Relaxed structures: P-6m2 WN(10-12) on P-43m Cu3TaSe4(100)

4 cells of WN(10-12) on 2 of Cu3TaSe4(100), with [14-5-3] along [011]; the film is strained by −1.2% and −1.6% in the plane and +1.6% along its normal. The learned potential PET-MAD placed the film on the substrate, for up to three pairs of terminations. DFT then relaxed up to 6 Å on each side of the interface, with the rest of the substrate held and the rest of the film rigid, and the same atoms of each slab alone.

The interface (24 Cu, 40 N, 32 Se, 8 Ta and 40 W atoms), relaxed in r2SCAN+rVV10:
144
Lattice="5.6194 5.6194 0 -5.6194 5.6194 0 0 0 48" pbc="T T F"
Cu 2.8 2.812 7.026
Se -1.388 4.231 8.118
Se 1.387 7.006 8.114
Se 1.371 1.375 8.155
Se 4.24 4.24 8.153
Cu -2.756 5.614 9.548
Cu 2.743 5.622 9.549
Cu 0 8.363 9.549
Ta 2.807 8.429 9.451
Ta 2.806 2.809 9.601
Cu -0.005 2.867 9.552
Se 4.202 7.028 10.911
Se 1.407 9.823 10.914
Se 1.39 4.224 10.99
Se -1.399 7.009 10.987
Cu -2.81 2.81 12.348
Cu 2.81 2.81 12.348
Se 1.397 1.397 13.746
Se -1.397 4.222 13.746
Se 4.222 4.222 13.746
Se 1.397 7.017 13.746
Ta -2.81 2.81 15.158
Cu 0 2.81 15.158
Ta 2.81 2.81 15.158
Cu -2.81 5.619 15.158
Cu 2.81 5.619 15.158
Cu 0 8.429 15.158
Se -1.397 1.397 16.571
Se -4.222 4.222 16.571
Se 1.397 4.222 16.571
Se -1.397 7.017 16.571
Cu -2.81 2.81 17.968
Cu 2.81 2.81 17.968
Se 1.397 1.397 19.365
Se -1.397 4.222 19.365
Se 4.222 4.222 19.365
Se 1.397 7.017 19.365
Ta -2.81 2.81 20.777
Cu 0 2.81 20.777
Ta 2.81 2.81 20.777
Cu -2.81 5.619 20.777
Cu 2.81 5.619 20.777
Cu 0 8.429 20.777
Se -1.397 1.397 22.19
Se -4.222 4.222 22.19
Se 1.397 4.222 22.19
Se -1.397 7.017 22.19
Cu 2.705 8.287 23.585
Cu -2.699 8.532 23.579
Se 1.383 1.613 24.779
Se -1.591 4.222 24.775
Se 4.174 4.29 25.052
Se 1.452 6.953 25.087
Cu 0.065 3.113 25.966
Cu -3.034 5.624 25.981
Cu 0.101 8.6 26.256
Ta -2.768 2.847 26.609
Ta 2.826 2.844 26.623
Cu 2.877 5.527 26.727
Se -1.159 6.636 27.075
Se -0.917 1.293 27.171
Se -4.423 4.754 27.679
Cu 0.96 6.935 28.004
Se 0.736 3.83 28.14
W 3.076 4.024 29.104
W 3.129 6.812 29.139
W -2.554 3.999 29.2
W -2.554 6.77 29.158
N -1.131 5.326 30.048
N 4.533 5.3 30.006
N -1.125 8.145 29.98
N -1.135 2.536 30.101
W 0.94 2.522 30.33
W -4.643 5.276 30.272
W 0.988 5.292 30.254
W 0.935 8.11 30.397
N -3.297 3.902 31.237
N -3.314 6.712 31.214
N 2.328 6.703 31.195
N 2.316 3.889 31.26
W -1.19 6.738 31.61
W 4.454 6.721 31.609
W -1.18 9.533 31.603
W -1.164 3.938 31.659
N 0.222 2.514 32.44
N 0.21 8.127 32.446
N 0.228 10.934 32.444
N 0.231 5.339 32.459
W 2.309 2.503 32.889
W -3.318 5.317 32.893
W 2.307 5.322 32.877
W 2.323 8.127 32.885
N -1.906 3.92 33.702
N 3.717 3.916 33.684
N -1.897 6.727 33.698
N 3.72 6.733 33.67
W 0.219 1.133 34.147
W 0.245 3.909 34.15
W 0.22 6.744 34.142
W 0.211 9.537 34.136
N 1.618 2.525 34.996
N -4.002 5.334 34.996
N 1.617 5.334 34.996
N 1.618 8.144 34.996
W -1.889 2.521 35.417
W -1.889 5.331 35.417
W 3.731 5.331 35.417
W -1.889 8.14 35.417
N -0.474 1.119 36.253
N -0.474 3.928 36.253
N -0.474 6.738 36.253
N -0.473 9.548 36.253
W 1.657 3.929 36.678
W -3.963 6.739 36.678
W 1.657 6.739 36.678
W 1.657 9.548 36.678
N -2.564 5.335 37.554
N 3.056 5.335 37.554
N -2.564 8.145 37.554
N 3.056 8.145 37.554
W -0.483 2.525 37.895
W -0.483 5.335 37.895
W 5.136 5.335 37.895
W -0.483 8.145 37.895
N 0.935 1.121 38.686
N 0.935 3.931 38.686
N 0.935 6.741 38.686
N 0.935 9.55 38.686
W -2.535 3.932 39.25
W 3.085 3.932 39.25
W -2.534 6.741 39.25
W 3.085 6.741 39.25
N -1.153 2.526 39.881
N -1.153 5.336 39.881
N 4.467 5.336 39.881
N -1.153 8.145 39.881
W 0.905 2.528 40.321
W -4.714 5.337 40.321
W 0.906 5.337 40.321
W 0.906 8.147 40.321
N -3.566 3.931 41.057
N 2.053 3.931 41.057
N -3.566 6.741 41.057
N 2.053 6.741 41.057

The slab of P-43m Cu3TaSe4(100) alone (24 Cu, 32 Se and 8 Ta atoms), relaxed in r2SCAN+rVV10:
64
Lattice="5.6194 5.6194 0 -5.6194 5.6194 0 0 0 34.56" pbc="T T F"
Cu 2.8 2.812 6.849
Se -1.388 4.231 7.941
Se 1.387 7.006 7.937
Se 1.371 1.375 7.978
Se 4.24 4.24 7.976
Ta 2.807 8.429 9.274
Ta 2.806 2.809 9.424
Cu -0.005 2.867 9.375
Cu -2.756 5.614 9.371
Cu 2.743 5.622 9.373
Cu 0 8.363 9.372
Se 4.202 7.028 10.734
Se 1.407 9.823 10.737
Se 1.39 4.224 10.813
Se -1.399 7.009 10.81
Cu -2.81 2.81 12.172
Cu 2.81 2.81 12.172
Se 1.397 1.397 13.569
Se -1.397 4.222 13.569
Se 4.222 4.222 13.569
Se 1.397 7.017 13.569
Ta -2.81 2.81 14.981
Cu 0 2.81 14.981
Ta 2.81 2.81 14.981
Cu -2.81 5.619 14.981
Cu 2.81 5.619 14.981
Cu 0 8.429 14.981
Se -1.397 1.397 16.394
Se -4.222 4.222 16.394
Se 1.397 4.222 16.394
Se -1.397 7.017 16.394
Cu -2.81 2.81 17.791
Cu 2.81 2.81 17.791
Se 1.397 1.397 19.188
Se -1.397 4.222 19.188
Se 4.222 4.222 19.188
Se 1.397 7.017 19.188
Ta -2.81 2.81 20.601
Cu 0 2.81 20.601
Ta 2.81 2.81 20.601
Cu -2.81 5.619 20.601
Cu 2.81 5.619 20.601
Cu 0 8.429 20.601
Se -1.397 1.397 22.013
Se -4.222 4.222 22.013
Se 1.397 4.222 22.013
Se -1.397 7.017 22.013
Cu -2.805 2.814 23.376
Cu 2.811 2.811 23.426
Se 1.41 1.41 24.823
Se -1.397 4.223 24.77
Se 4.214 4.214 24.822
Se 1.403 7.024 24.768
Ta -2.807 2.814 26.248
Cu 0.002 2.814 26.235
Cu -2.805 5.622 26.237
Cu 2.811 5.624 26.234
Cu 0.003 8.431 26.236
Ta 2.812 2.813 26.253
Cu 0.005 5.63 26.355
Se -1.42 1.425 27.625
Se -4.195 4.201 27.626
Se 1.427 4.198 27.709
Se -1.424 7.049 27.713

The strained slab of P-6m2 WN(10-12) alone (40 N and 40 W atoms), relaxed in r2SCAN+rVV10:
80
Lattice="5.6194 5.6194 0 -5.6194 5.6194 0 0 0 25.6" pbc="T T F"
W -2.604 3.917 6.897
W 3.016 3.916 6.897
W -2.604 6.726 6.897
W 3.016 6.726 6.897
N -1.077 2.516 7.595
N -1.077 5.325 7.595
N 4.543 5.325 7.595
N -1.077 8.135 7.595
W 0.946 2.517 7.965
W -4.673 5.327 7.966
W 0.946 5.327 7.966
W 0.946 8.136 7.965
N -3.33 3.922 8.817
N 2.289 3.922 8.817
N -3.331 6.732 8.817
N 2.289 6.732 8.817
W -1.168 3.921 9.224
W -1.168 6.731 9.224
W 4.451 6.731 9.224
W -1.168 9.541 9.224
N 0.222 2.517 10.113
N 0.222 5.327 10.113
N 0.222 8.136 10.113
N 0.222 10.946 10.113
W 2.314 2.516 10.505
W -3.306 5.326 10.505
W 2.314 5.326 10.505
W 2.314 8.136 10.505
N -1.895 3.921 11.288
N 3.725 3.921 11.288
N -1.895 6.73 11.288
N 3.725 6.73 11.288
W 0.218 1.112 11.785
W 0.218 3.922 11.785
W 0.218 6.732 11.785
W 0.218 9.541 11.785
N 1.629 2.518 12.618
N -3.99 5.327 12.618
N 1.629 5.327 12.618
N 1.629 8.137 12.618
W -1.877 2.514 13.039
W -1.877 5.324 13.039
W 3.742 5.324 13.039
W -1.877 8.134 13.039
N -0.462 1.112 13.874
N -0.462 3.922 13.874
N -0.462 6.731 13.874
N -0.462 9.541 13.874
W 1.669 3.922 14.299
W -3.951 6.732 14.299
W 1.669 6.732 14.299
W 1.669 9.542 14.299
N -2.552 5.328 15.175
N 3.067 5.328 15.175
N -2.552 8.138 15.175
N 3.067 8.138 15.175
W -0.471 2.518 15.516
W -0.471 5.328 15.516
W 5.148 5.328 15.516
W -0.471 8.138 15.516
N 0.947 1.115 16.308
N 0.947 3.924 16.308
N 0.947 6.734 16.308
N 0.947 9.544 16.308
W -2.523 3.925 16.871
W 3.097 3.925 16.871
W -2.523 6.735 16.871
W 3.097 6.735 16.871
N -1.141 2.519 17.503
N -1.141 5.329 17.503
N 4.478 5.329 17.503
N -1.141 8.139 17.503
W 0.917 2.521 17.943
W -4.702 5.331 17.943
W 0.917 5.331 17.943
W 0.917 8.14 17.943
N -3.554 3.924 18.678
N 2.065 3.924 18.678
N -3.554 6.734 18.678
N 2.065 6.734 18.678
